Relaxed structures: amorphous Si71B24Ti5 oxide

A learned potential made each cell by melting and quenching, and DFT then relaxed it at 0 K.

A cell of the glass, with its volume free (B8O64Si24Ti2), relaxed in r2SCAN+rVV10:
98
Lattice="11.4837 0 0 0 11.4837 0 0 0 11.4837" pbc="T T T"
O 6.168 2.75 0.128
O 8.323 8.957 0.185
O 1.776 2.317 0.325
B 5.929 1.458 0.533
Si 0.717 8.558 0.562
O 5.733 5.294 0.657
O 1.323 7.049 0.653
B 9.284 8.115 0.702
O 10.592 8.549 0.796
O 4.856 7.73 0.929
Si 9.878 5.525 0.985
O 8.906 6.841 1.103
Si 5.551 3.811 1.2
O 9.369 4.014 1.296
O 4.021 3.344 1.42
O 4.923 10.034 1.431
Si 2.436 3.132 1.545
O 1.84 4.626 1.62
O 1.527 9.432 1.65
O 6.179 1.066 1.829
B 5.184 8.742 1.798
Si 1.167 6.043 1.919
O 11.057 5.784 2.077
Si 9.576 3.092 2.639
O 6.335 3.572 2.613
O 8.454 1.94 2.712
O 10.998 2.343 2.802
Si 6.864 2.05 2.932
O 2.082 2.238 2.852
O 5.766 8.457 2.993
O 0.608 11.376 3.003
Si 1.626 10.11 3.109
O 1.783 6.723 3.238
Si 0.753 1.468 3.389
O 3.07 10.74 3.466
O 9.302 4.134 3.832
O 1.375 8.9 4.189
B 1.888 7.613 4.275
B 4.064 11.068 4.342
O 6.444 1.607 4.412
Si 5.729 8.767 4.581
O 4.203 0.878 4.769
O 8.943 7.053 4.856
O 4.9 10.12 4.858
O 0.863 1.379 4.993
Ti 9.651 5.397 5.03
B 5.258 1.68 5.106
O 11.449 5.645 5.24
O 7.199 8.958 5.235
O 5.103 7.467 5.286
O 2.575 7.22 5.389
O 4.293 5.026 5.833
Si 3.947 6.614 6.007
Si 8.201 7.946 5.996
O 5.15 2.58 6.111
B 0.569 4.76 6.067
O 0.06 3.487 6.165
Si 0.74 2.034 6.441
O 8.812 4.799 6.493
Si 4.973 3.973 6.884
O 1.587 5.165 6.894
O 9.296 8.736 6.91
O 7.399 6.942 7.011
O 2.19 2.204 7.142
O 11.326 1.101 7.416
O 6.361 4.553 7.489
Si 7.708 5.423 7.51
O 4.03 6.802 7.609
O 4.062 3.667 8.201
O 11.031 5.41 8.449
Si 2.713 2.855 8.535
Si 1.144 5.26 8.458
Si 9.399 8.947 8.52
O 1.744 10.629 8.598
Ti 0.156 11.466 8.803
O 10.308 10.229 8.874
O 8.437 5.456 8.969
O 1.588 3.874 9.146
O 1.879 6.504 9.141
Si 3.401 7.047 9.059
O 7.89 9.133 9.075
O 3.35 8.633 9.246
O 9.97 7.624 9.292
Si 9.893 6.008 9.422
O 2.792 1.768 9.726
Si 2.378 9.765 9.821
O 4.252 6.341 10.234
O 0.591 0.971 10.278
Si 7.211 8.751 10.481
B 1.722 1.682 10.614
O 6.698 7.211 10.574
O 1.083 9.173 10.601
O 5.898 9.67 10.551
O 3.322 10.583 10.845
O 10.313 5.536 10.908
O 5.351 0.597 11.167
Si 5.388 6.641 11.341
Si 4.848 10.568 11.376

A cell of the glass, with its volume free (B8O66Si25Ti2), relaxed in r2SCAN+rVV10:
101
Lattice="11.3717 0 0 0 11.3717 0 0 0 11.3717" pbc="T T T"
O 3.537 7.348 0.018
O 5.335 5.446 0.2
Si 5.443 3.847 0.407
O 0.411 0.734 0.518
O 9.576 6.887 0.48
Si 2.161 6.709 0.573
Si 5.015 6.969 0.593
Si 6.555 9.42 0.624
B 0.087 2.045 0.727
O 8.162 9.5 0.844
Ti 2.113 0.226 0.872
O 9.112 4.152 1.142
O 1.17 7.785 1.278
O 2.169 9.914 1.559
O 2.521 5.562 1.664
B 1.147 9.046 1.797
O 10.937 2.447 1.919
O 2.435 1.536 2.035
O 5.165 3.626 1.998
O 5.745 9.536 2.046
O 4.971 7.271 2.203
Si 10.243 3.891 2.251
O 11.341 5.084 2.281
O 0.046 9.453 2.529
B 5.066 8.54 2.734
Si 1.492 5.163 2.837
O 6.349 1.833 3.401
O 1.828 3.726 3.447
Si 2.377 2.225 3.491
Si 5.251 3.012 3.484
O 9.561 3.771 3.697
O 4.457 8.778 3.933
O 3.899 2.284 3.99
O 1.671 6.283 3.982
Si 10.973 9.41 4.097
O 9.465 9.882 4.295
O 8.162 0.382 4.384
O 1.448 1.362 4.467
O 10.988 7.86 4.526
Si 6.634 0.808 4.609
O 5.566 4.053 4.707
O 5.682 10.902 4.697
B 9.687 3.47 5.013
O 0.525 10.355 5.034
Si 0.734 6.894 5.137
Si 4.452 9.935 5.066
O 3.08 10.779 5.075
B 8.84 10.799 5.072
Si 1.655 0.075 5.409
O 8.551 3.238 5.696
O 10.905 3.373 5.654
O 11.349 5.667 5.873
O 6.49 1.581 6.027
B 0.395 4.362 5.989
O 1.645 7.807 6.106
Si 5.201 4.08 6.302
O 1.665 4.072 6.393
O 8.863 10.771 6.438
O 4.625 9.302 6.54
O 4.207 5.374 6.648
Si 7.531 2.606 6.747
O 1.563 0.591 6.938
O 4.03 3.05 6.899
O 6.56 3.847 7.192
Si 3.029 4.327 7.214
Si 1.479 8.242 7.652
O 8.367 1.698 7.802
B 4.114 9.354 7.809
Si 8.588 0.078 7.89
O 0.242 9.252 7.934
O 2.863 8.901 8.127
Si 1.405 1.149 8.446
O 1.106 6.903 8.439
O 0.115 2.14 8.576
O 7.271 10.826 8.572
O 2.577 4.744 8.716
O 4.835 9.867 8.836
O 9.872 11.076 8.798
O 2.733 1.893 9.006
O 11.291 4.656 9.101
Si 11.203 10.228 9.17
O 5.282 1.063 9.303
Si 1.264 5.548 9.256
Si 5.897 10.929 9.408
O 1.094 11.23 9.379
Si 10.925 3.186 9.682
O 8.688 7.821 9.959
Si 3.973 1.673 10.05
O 9.34 3.099 10.062
O 8.276 5.458 10.363
O 10.975 9.447 10.568
B 8.826 6.642 10.695
O 1.369 5.944 10.794
O 4.375 3.032 10.856
O 6.151 10.596 10.972
O 3.44 0.534 11.073
O 0.325 2.97 11.099
Si 8.412 3.998 11.069
O 6.933 3.384 11.302
O 6.133 7.97 11.355
Ti 9.519 8.642 11.353

A cell of the glass, with its volume free (B8O64Si24Ti2), relaxed in r2SCAN+rVV10:
98
Lattice="11.5138 0 0 0 11.5138 0 0 0 11.5138" pbc="T T T"
B 8.821 4.078 0.041
O 3.936 1.692 0.118
O 3.907 4.949 0.099
O 0.026 8.431 0.392
O 9.817 9.991 0.586
O 8.053 0.403 0.674
O 5.462 10.776 0.842
Si 9.623 0.056 0.887
O 5.618 6.608 1.248
B 10.609 9.063 1.18
O 8.743 4.423 1.339
Si 4.614 5.357 1.474
Si 3.722 1.376 1.668
Ti 6.716 0.286 1.901
O 10.58 6.209 2.008
O 3.112 8.692 1.978
O 5.51 4.148 2.12
Ti 4.404 10.061 2.074
O 3.148 11.468 2.073
O 5.31 1.623 2.267
Si 9.12 5.596 2.37
O 7.992 6.777 2.385
O 9.99 0.295 2.463
Si 6.443 7.16 2.544
O 10.511 8.753 2.51
O 3.254 2.684 2.552
O 3.58 5.678 2.699
O 6.107 8.734 2.672
O 7.808 10.363 2.917
Si 4.81 3.02 3.035
Si 11.189 7.353 3.01
O 1.259 7.501 2.974
B 2.527 8 2.987
O 7.661 1.251 3.277
O 5.519 10.82 3.38
Si 8.768 0.101 3.519
B 6.579 9.818 3.583
O 9.222 5.064 3.91
O 5.747 6.522 3.879
Si 4.133 6.382 4.101
O 3.292 7.755 4.142
O 10.637 6.921 4.497
O 4.941 3.168 4.615
B 9.796 5.882 4.858
O 6.785 9.551 4.935
O 9.309 11.262 4.967
O 3.926 5.461 5.394
Si 4.381 4 5.913
O 7.52 7.343 5.965
O 9.479 5.67 6.177
Si 6.527 8.591 6.166
O 4.972 8.142 6.338
Si 9.179 0.09 6.53
O 3.031 3.395 6.547
O 7.662 0.6 6.836
O 10.186 1.327 6.772
O 2.666 1.09 6.855
B 2.197 2.379 6.908
O 5.588 4.096 6.979
Si 8.471 6.596 7.036
O 5.332 0.942 7.235
O 0.92 2.648 7.336
O 3.791 10.31 7.314
Si 3.937 8.715 7.441
O 9.625 10.281 7.354
O 2.517 7.865 7.466
B 6.556 0.461 7.625
O 6.837 9.31 7.578
Si 3.863 0.363 7.667
Si 11.093 1.952 7.938
O 9.311 7.663 7.893
O 7.467 5.757 7.983
Si 6.49 4.506 8.256
Si 9.549 9.13 8.512
O 10.201 3.053 8.745
O 7.527 3.311 8.673
B 7.232 10.038 8.674
O 6.665 11.276 8.821
O 11.436 0.721 8.933
Si 2.821 7.44 9.044
O 4.267 8.258 9.01
O 3.58 0.674 9.235
O 3.022 5.865 9.312
O 10.899 9.051 9.359
O 8.274 9.591 9.435
O 5.481 4.833 9.484
O 3.342 3.284 9.638
Si 8.88 3.457 9.564
Si 3.95 4.741 10.005
O 1.74 8.049 10.05
Si 3.1 1.813 10.268
O 9.014 4.893 10.422
Si 0.404 0.528 10.463
Si 0.535 9.021 10.483
O 1.556 1.636 10.704
O 1.029 10.561 10.668
O 8.691 2.775 11.068
O 10.694 0.828 11.468

A cell of the glass, with its volume free (B8O64Si25Ti), relaxed in r2SCAN+rVV10:
98
Lattice="11.4764 0 0 0 11.4764 0 0 0 11.4764" pbc="T T T"
O 10.942 9.055 0.021
Si 4.411 6.227 0.136
Si 9.379 5.331 0.285
O 1.963 9.718 0.308
Si 0.446 10.295 0.291
O 8.388 8.516 0.38
O 3.298 5.188 0.678
Si 2.75 8.363 0.684
Si 1.743 5.599 0.814
B 4.899 0.698 0.852
O 0.638 2.673 0.903
O 1.641 7.217 1.062
Si 6.734 2.512 1.246
O 8.211 5.902 1.222
O 10.189 4.337 1.28
O 5.239 1.917 1.387
O 6.694 4.105 1.353
O 5.338 6.603 1.413
B 8.024 9.357 1.401
Si 5.336 9.521 1.353
O 5.063 11.087 1.643
O 11.463 11.019 1.657
O 3.907 8.808 1.766
O 8.868 10.357 1.79
B 7.306 5.182 1.918
Si 0.06 3.75 1.998
O 6.799 9.236 2.009
O 1.116 4.963 2.148
O 7.751 1.988 2.389
Si 10.118 11.001 2.568
Si 5.523 6.398 3.02
O 9.782 1.018 3.068
B 8.853 2.01 3.194
O 6.939 5.639 3.156
O 11.303 3.277 3.508
O 4.368 5.483 3.694
O 5.571 7.828 3.772
O 10.381 10.104 3.877
O 9.072 3.01 4.144
O 1.122 9.318 4.292
B 10.321 3.53 4.448
O 2.391 6.968 4.467
B 11.305 9.572 4.697
Si 3.563 5.966 5.011
Si 2.254 8.469 5.091
O 3.7 9.225 5.061
Si 5.052 8.328 5.22
O 10.62 4.292 5.55
O 3.056 4.708 5.85
O 4.546 6.93 5.936
O 6.228 9.163 5.958
O 10.906 9.261 5.972
O 1.788 8.208 6.631
B 7.286 8.73 6.718
Si 10.966 5.014 6.979
O 10.819 6.628 7.013
O 7.329 7.393 7.052
O 8.22 9.593 7.211
O 2.372 2.63 7.334
Si 2.531 4.235 7.304
Ti 0.132 8.28 7.284
O 1.026 4.793 7.508
O 9.943 4.364 8.045
O 6.11 5.654 8.021
B 6.498 6.949 8.039
O 0.743 0.721 8.187
O 3.627 4.71 8.426
Si 2.049 1.629 8.559
O 0.415 9.52 8.621
O 3.362 0.725 8.704
Si 8.727 9.824 8.739
O 9.802 11.04 8.771
O 8.33 2.495 8.95
O 6.103 0.948 9.043
Si 5.145 4.821 9.017
O 6.069 7.834 9.013
Si 11.428 11.027 8.995
O 4.85 10.178 9.066
O 5.817 3.397 9.275
Si 9.478 3.569 9.353
O 9.417 8.474 9.401
Si 4.688 0.266 9.465
Si 6.879 2.239 9.635
O 7.418 10.073 9.644
Si 6.001 9.269 9.74
O 1.842 2.486 9.936
O 10.789 2.929 10.063
O 5.231 5.57 10.436
O 8.812 4.553 10.465
O 0.306 11.345 10.551
Si 0.713 3.219 10.827
O 4.458 0.568 11.041
O 1.007 4.845 11.006
O 3.608 7.538 11.03
Si 9.715 8.174 10.989
O 7.201 2.071 11.225
O 10.159 6.637 11.209
O 5.619 9.183 11.284

A cell of the glass, with its volume free (B8O64Si24Ti2), relaxed in r2SCAN+rVV10:
98
Lattice="11.2264 0 0 0 11.2264 0 0 0 11.2264" pbc="T T T"
O 1.267 5.733 0.024
O 11.164 2.787 0.244
O 5.989 1.152 0.331
O 9.878 5.847 0.324
Si 6.62 10.868 0.254
O 1.235 9.029 0.369
O 0.481 0.501 0.5
O 5.305 9.854 0.488
Si 3.874 3.832 0.649
B 0.481 1.772 1
Si 6.776 6.663 0.989
O 6.949 5.01 1.121
B 2.1 5.94 1.087
O 3.702 0.249 1.196
O 3.134 5.085 1.348
B 4.231 10.219 1.257
O 8.111 7.391 1.503
Si 4.933 1.306 1.579
O 7.538 10.643 1.571
Si 9.542 6.649 1.679
O 5.511 7.298 1.739
O 4.491 2.835 1.779
Si 0.919 8.286 1.756
O 1.935 7.025 1.922
O 10.616 7.831 1.884
O 0.968 2.127 2.23
O 3.83 9.347 2.318
O 5.612 0.622 2.88
O 9.558 5.653 2.937
Si 5.053 8.299 2.903
O 1.04 9.351 3.022
Si 6.854 10.778 3.064
O 6.213 9.292 3.391
O 2.687 0.69 3.617
Si 1.696 1.99 3.648
O 2.647 3.26 4.04
O 4.388 7.37 4.024
Ti 2.684 10.215 4.058
O 7.795 0.137 4.165
O 10.032 10.575 4.213
B 9.757 5.622 4.287
Si 0.015 9.605 4.401
O 0.64 1.758 4.849
O 11.059 5.623 4.774
O 10.784 8.159 4.945
O 1.974 7.275 4.966
B 8.784 10.79 5.037
O 8.69 5.597 5.124
O 4.062 9.93 5.161
O 1.315 10.145 5.245
Si 3.514 6.891 5.297
Si 3 3.786 5.543
O 3.521 5.309 5.526
Si 0.477 6.935 5.47
O 8.319 9.507 5.549
O 9.043 0.484 6.116
O 4.225 2.975 6.247
Si 0.893 2.071 6.433
O 1.655 3.521 6.431
Si 8.228 5.977 6.635
O 7.373 7.333 6.616
O 4.051 7.722 6.578
Si 4.439 9.31 6.636
Si 7.524 8.938 6.793
O 5.997 9.514 6.966
O 1.876 0.926 7.063
O 0.481 6.874 7.082
O 10.73 2.152 7.203
O 7.271 4.804 7.177
Si 9.349 1.33 7.393
B 4.475 3.036 7.592
O 9.498 6.147 7.626
O 3.484 10.065 7.691
O 8.269 2.451 7.794
B 10.724 6.604 7.995
O 5.728 2.858 8.063
Si 7.181 3.535 8.167
O 8.355 9.214 8.174
Si 2.416 11.143 8.219
O 3.454 3.289 8.483
O 9.45 0.379 8.721
O 1.194 10.42 9.01
O 3.19 0.844 9.323
O 11.023 6.806 9.319
Si 8.768 10.263 9.316
O 1.066 2.38 9.388
Si 2.681 2.364 9.546
O 7.372 4.069 9.704
O 10.934 4.277 9.684
O 7.401 10.601 10.129
B 0.211 3.109 10.174
O 9.902 9.704 10.349
Si 11.064 5.683 10.473
O 6.504 6.532 10.588
Ti 0.365 10.295 10.611
O 4.969 4.304 10.793
Si 6.479 4.872 10.76
O 2.856 2.89 11.057

A cell of the glass, with its volume free (B10O67Si25Ti), relaxed in r2SCAN+rVV10:
103
Lattice="11.4466 0 0 0 11.4466 0 0 0 11.4466" pbc="T T T"
O 6.229 0.985 0.124
O 9.96 4.837 0.053
O 1.324 5.784 0.129
O 7.661 2.862 0.219
Si 6.111 10.856 0.353
B 8.044 7.939 0.524
B 6.539 2.202 0.654
O 4.708 10.33 0.949
Ti 9.003 3.707 1.1
O 2.047 10.244 1.214
O 11.017 9.395 1.26
O 7.285 10.391 1.376
O 5.738 2.78 1.597
Si 1.559 5.891 1.691
O 0.195 0.459 1.883
O 9.955 2.437 1.935
O 8.096 8 1.898
Si 3.484 10.189 1.942
O 3.045 5.319 1.993
Si 0.634 10.361 2.006
O 1.637 7.458 2.079
O 8.257 4.667 2.414
O 0.508 5.059 2.622
Si 7.579 9.365 2.608
O 3.512 8.755 2.727
Si 10.974 1.571 2.84
O 3.547 11.375 3.049
Si 5.423 3.129 3.137
B 2.421 7.984 3.06
B 3.437 4.761 3.169
O 4.778 4.584 3.326
B 4.523 0.784 3.407
O 5.875 0.435 3.452
O 0.636 2.556 3.485
O 6.262 9.158 3.511
O 8.788 9.966 3.508
O 4.265 2.098 3.645
O 0.87 9.999 3.589
Si 0.948 4.094 3.881
O 10.226 0.763 4.017
O 6.786 3.164 4.014
Si 7.882 4.372 3.962
O 2.537 4.345 4.113
O 5.082 7.179 4.161
B 5.264 8.556 4.236
O 2.026 7.832 4.373
O 7.325 5.734 4.613
Si 9.142 11.153 4.551
B 6.469 0.481 4.688
O 9.171 3.843 4.752
O 7.805 0.528 4.859
Si 1.252 9.147 4.945
Si 5.998 6.403 5.242
O 4.607 9.296 5.181
O 0.194 4.453 5.261
O 11.327 8.851 5.731
O 5.653 0.485 5.774
Si 10.218 4.122 5.945
O 9.678 10.549 5.948
O 2.254 9.842 6.033
O 5.195 5.288 6.107
O 6.475 7.68 6.149
Si 3.731 9.359 6.54
B 10.653 9.777 6.493
O 9.741 5.389 6.821
O 10.292 2.784 6.862
O 7.046 10.09 7.148
Si 5.847 11.23 7.228
Si 7.236 8.483 7.315
O 8.709 7.76 7.357
O 3.695 7.99 7.425
O 4.441 10.464 7.513
Si 5.686 4.95 7.626
O 7.213 5.492 7.63
Si 8.678 6.161 7.758
O 11.015 9.973 7.792
O 7.931 2.533 7.986
O 5.702 3.36 7.973
B 6.585 2.302 8.067
O 6.135 1.011 8.232
Si 9.514 2.339 8.217
O 9.912 0.83 8.635
O 4.683 5.778 8.6
O 6.634 8.074 8.739
Si 3.816 7.146 8.822
Si 10.899 11.052 8.98
O 0.949 0.235 9.202
O 9.042 5.906 9.306
O 2.321 6.816 9.311
O 9.975 3.349 9.393
O 0.108 5.482 9.398
B 2.078 0.442 9.817
Si 10.14 4.877 9.894
O 4.493 7.991 10.049
Si 1.016 6.555 10.193
Si 6.041 8.46 10.173
O 10.455 10.279 10.315
O 3.14 0.668 10.37
O 6.247 10.058 10.392
O 0.237 7.941 10.526
O 9.158 8.182 11.22
Si 10.593 8.927 11.209
O 6.833 7.693 11.363
